Relaxed structures from a DFT study of Ca on Ga's site in GaN (P63mc)

They can include metastable forms and reference structures, such as a clean host or a free molecule. Learned potentials proposed many of the starting structures, and made any amorphous part.

A periodic cell (CaGa149N150, charge -1), relaxed in HSEsol:
300
Lattice="15.8109 0 0 -7.9054 13.6926 0 0 0 15.4283" pbc="T T T"
Ga 3.161 1.826 0.028
Ga 9.486 1.826 -0.001
Ga 12.646 1.826 -0.001
Ga -1.583 4.565 0.002
Ga 7.905 4.565 0.002
Ga 11.066 4.564 0.001
Ga -3.163 7.303 0.001
Ga -0.002 7.304 -0.001
Ga 3.161 7.303 0.002
Ga 6.324 7.304 0
Ga 9.485 7.303 0.001
Ga -4.745 10.04 0.002
Ga -1.582 10.041 -0.001
Ga 1.58 10.041 0.001
Ga 4.742 10.041 0.001
Ga 7.904 10.041 -0.001
Ga -0.001 12.78 0.002
Ga 3.161 12.78 0.001
Ga 6.323 12.78 0.002
N -0.024 1.836 1.909
N 6.346 1.836 1.909
N 9.49 1.828 1.934
N 12.642 1.828 1.935
N -1.587 4.567 1.939
N 1.559 4.579 1.909
N 4.763 4.579 1.909
N 7.909 4.567 1.939
N 11.066 4.566 1.938
N -3.165 7.302 1.938
N -0.006 7.306 1.935
N 3.161 7.303 1.939
N 6.328 7.306 1.935
N 9.486 7.302 1.938
N -4.745 10.036 1.939
N -1.582 10.036 1.934
N 1.58 10.041 1.938
N 4.742 10.041 1.939
N 7.903 10.036 1.935
N -6.328 12.755 1.909
N -3.161 12.755 1.909
N -0.001 12.78 1.939
N 3.161 12.78 1.938
N 6.323 12.78 1.939
N 3.161 1.826 1.983
Ga 1.535 0.887 2.552
Ga 4.786 0.887 2.552
Ga 7.908 0.916 2.574
Ga 11.066 0.914 2.572
Ga 14.224 0.916 2.574
Ga 0 3.651 2.567
Ga 3.161 3.703 2.552
Ga 6.321 3.65 2.567
Ga 9.486 3.651 2.572
Ga 12.647 3.651 2.572
Ga -1.582 6.391 2.572
Ga 1.575 6.392 2.574
Ga 4.747 6.392 2.574
Ga 7.904 6.391 2.572
Ga 11.066 6.39 2.57
Ga -3.163 9.128 2.572
Ga -0.002 9.128 2.572
Ga 3.161 9.128 2.573
Ga 6.324 9.128 2.572
Ga 9.484 9.128 2.572
Ga -4.745 11.869 2.567
Ga -1.583 11.862 2.574
Ga 1.579 11.867 2.573
Ga 4.742 11.867 2.573
Ga 7.904 11.862 2.574
N 1.344 0.777 4.419
N 4.978 0.777 4.419
N 3.161 3.924 4.419
N 7.963 0.91 4.508
N 11.066 0.911 4.509
N 14.17 0.91 4.508
N -0.002 3.652 4.509
N 6.324 3.652 4.509
N 9.489 3.656 4.512
N 12.643 3.656 4.512
N -1.588 6.392 4.512
N 1.553 6.442 4.508
N 4.769 6.442 4.508
N 7.91 6.392 4.512
N 11.066 6.39 4.509
N -3.165 9.123 4.512
N 0 9.13 4.509
N 3.161 9.136 4.51
N 6.321 9.13 4.509
N 9.486 9.123 4.512
N -1.551 11.818 4.508
N 7.872 11.817 4.508
N -4.745 11.866 4.509
N 1.586 11.864 4.51
N 4.736 11.863 4.51
Ga -0.047 1.806 5.132
Ca 3.161 1.826 5.085
Ga 6.369 1.806 5.132
Ga 9.504 1.83 5.147
Ga 12.628 1.83 5.147
Ga -1.58 4.563 5.141
Ga 1.574 4.614 5.132
Ga 4.748 4.614 5.132
Ga 7.902 4.563 5.141
Ga 11.066 4.568 5.143
Ga -3.167 7.301 5.143
Ga -0.014 7.318 5.147
Ga 3.161 7.306 5.135
Ga 6.336 7.318 5.147
Ga 9.488 7.301 5.143
Ga -4.745 10.044 5.141
Ga -1.576 10.023 5.147
Ga 1.58 10.041 5.141
Ga 4.742 10.041 5.14
Ga 7.898 10.023 5.147
Ga -6.366 12.75 5.132
Ga -3.123 12.75 5.132
Ga 0.002 12.778 5.135
Ga 3.161 12.78 5.141
Ga 6.32 12.778 5.135
N -0.008 1.824 7.083
N 6.33 1.824 7.083
N 9.49 1.828 7.087
N 12.642 1.828 7.087
N -1.583 4.565 7.083
N 1.578 4.571 7.083
N 4.744 4.571 7.083
N 7.905 4.565 7.083
N 11.066 4.566 7.084
N -3.165 7.302 7.083
N -0.006 7.306 7.087
N 3.161 7.304 7.08
N 6.328 7.306 7.087
N 9.487 7.302 7.083
N -4.745 10.04 7.083
N -1.582 10.036 7.087
N 1.579 10.041 7.082
N 4.743 10.041 7.082
N 7.903 10.036 7.087
N -6.331 12.775 7.083
N -3.159 12.775 7.083
N 0 12.779 7.08
N 3.161 12.781 7.082
N 6.322 12.779 7.08
N 3.161 1.826 7.313
Ga 1.575 0.91 7.747
Ga 4.747 0.91 7.747
Ga 7.905 0.914 7.713
Ga 11.066 0.912 7.718
Ga 14.227 0.914 7.713
Ga 0.004 3.648 7.709
Ga 6.318 3.648 7.709
Ga 3.161 3.657 7.747
Ga 9.485 3.653 7.714
Ga 12.648 3.653 7.714
Ga -1.583 6.389 7.714
Ga 1.579 6.391 7.713
Ga 4.743 6.391 7.713
Ga 7.905 6.389 7.714
Ga 11.066 6.39 7.715
Ga -3.165 9.129 7.714
Ga -0.001 9.129 7.717
Ga 3.161 9.128 7.711
Ga 6.322 9.129 7.718
Ga 9.486 9.129 7.714
Ga -4.745 11.873 7.709
Ga -1.583 11.866 7.713
Ga 1.579 11.867 7.711
Ga 4.743 11.867 7.711
Ga 7.904 11.866 7.713
N 1.557 0.9 9.692
N 4.765 0.9 9.692
N 7.91 0.913 9.655
N 11.066 0.912 9.656
N 14.222 0.912 9.655
N -0.002 3.652 9.656
N 3.161 3.678 9.692
N 6.323 3.652 9.656
N 9.487 3.652 9.654
N 12.646 3.652 9.654
N -1.584 6.391 9.654
N 1.577 6.396 9.655
N 4.745 6.396 9.655
N 7.906 6.391 9.654
N 11.066 6.39 9.655
N -3.164 9.127 9.654
N 0 9.129 9.656
N 3.161 9.13 9.652
N 6.322 9.129 9.656
N 9.485 9.127 9.654
N -4.745 11.867 9.656
N -1.579 11.862 9.655
N 1.581 11.866 9.652
N 4.741 11.866 9.652
N 7.901 11.862 9.655
Ga -0.009 1.826 10.296
Ga 3.161 1.826 10.256
Ga 6.33 1.826 10.296
Ga 9.487 1.826 10.284
Ga 12.646 1.826 10.284
Ga -1.582 4.564 10.282
Ga 1.576 4.571 10.296
Ga 4.745 4.571 10.296
Ga 7.904 4.564 10.282
Ga 11.066 4.565 10.286
Ga -3.164 7.303 10.286
Ga -0.002 7.304 10.284
Ga 3.161 7.304 10.283
Ga 6.324 7.304 10.284
Ga 9.485 7.303 10.286
Ga -4.745 10.042 10.282
Ga -1.582 10.04 10.284
Ga 1.581 10.042 10.285
Ga 4.741 10.042 10.285
Ga 7.904 10.04 10.284
Ga -6.329 12.774 10.296
Ga -3.16 12.774 10.296
Ga 0 12.78 10.283
Ga 3.161 12.779 10.285
Ga 6.322 12.779 10.283
N -0.007 1.827 12.234
N 3.161 1.826 12.215
N 6.328 1.827 12.234
N 9.487 1.827 12.223
N 12.645 1.827 12.223
N -1.586 4.567 12.221
N 1.576 4.568 12.234
N 4.746 4.568 12.234
N 7.908 4.567 12.221
N 11.066 4.565 12.225
N -3.164 7.302 12.225
N -0.003 7.304 12.223
N 3.161 7.306 12.222
N 6.325 7.304 12.223
N 9.486 7.303 12.225
N -4.745 10.037 12.221
N -1.582 10.039 12.223
N 1.58 10.042 12.224
N 4.741 10.042 12.224
N 7.904 10.039 12.223
N -6.327 12.775 12.234
N -3.162 12.775 12.234
N 0.001 12.779 12.222
N 3.161 12.779 12.224
N 6.321 12.779 12.221
Ga 1.585 0.916 12.854
Ga 4.737 0.916 12.854
Ga 7.907 0.911 12.855
Ga 11.066 0.913 12.856
Ga 14.225 0.911 12.855
Ga 3.161 3.646 12.854
Ga -0.006 3.654 12.854
Ga 6.328 3.654 12.854
Ga 9.485 3.652 12.856
Ga 12.647 3.652 12.856
Ga -1.583 6.39 12.856
Ga 1.58 6.394 12.856
Ga 4.742 6.394 12.856
Ga 7.905 6.39 12.856
Ga 11.066 6.39 12.857
Ga -3.164 9.128 12.856
Ga -0.001 9.129 12.856
Ga 3.161 9.129 12.857
Ga 6.323 9.129 12.856
Ga 9.485 9.128 12.856
Ga -4.745 11.862 12.854
Ga -1.579 11.865 12.855
Ga 1.58 11.867 12.857
Ga 4.742 11.867 12.857
Ga 7.901 11.865 12.855
N 1.582 0.914 14.797
N 4.74 0.914 14.797
N 7.91 0.909 14.79
N 11.066 0.912 14.793
N 14.222 0.909 14.79
N 3.161 3.649 14.797
N -0.008 3.656 14.785
N 6.33 3.656 14.786
N 9.486 3.652 14.794
N 12.646 3.652 14.794
N -1.583 6.391 14.794
N 1.58 6.398 14.79
N 4.742 6.397 14.79
N 7.905 6.391 14.794
N 11.066 6.39 14.796
N -3.164 9.127 14.794
N -0.001 9.129 14.793
N 3.161 9.13 14.796
N 6.322 9.129 14.793
N 9.485 9.127 14.794
N -4.745 11.859 14.785
N -1.576 11.863 14.79
N 1.581 11.867 14.796
N 4.741 11.867 14.796
N 7.898 11.863 14.79
Ga -0.008 1.829 15.413
Ga 6.329 1.829 15.414
Ga 1.574 4.568 15.414
Ga 4.748 4.568 15.414
Ga -6.326 12.773 15.413
Ga -3.163 12.773 15.413
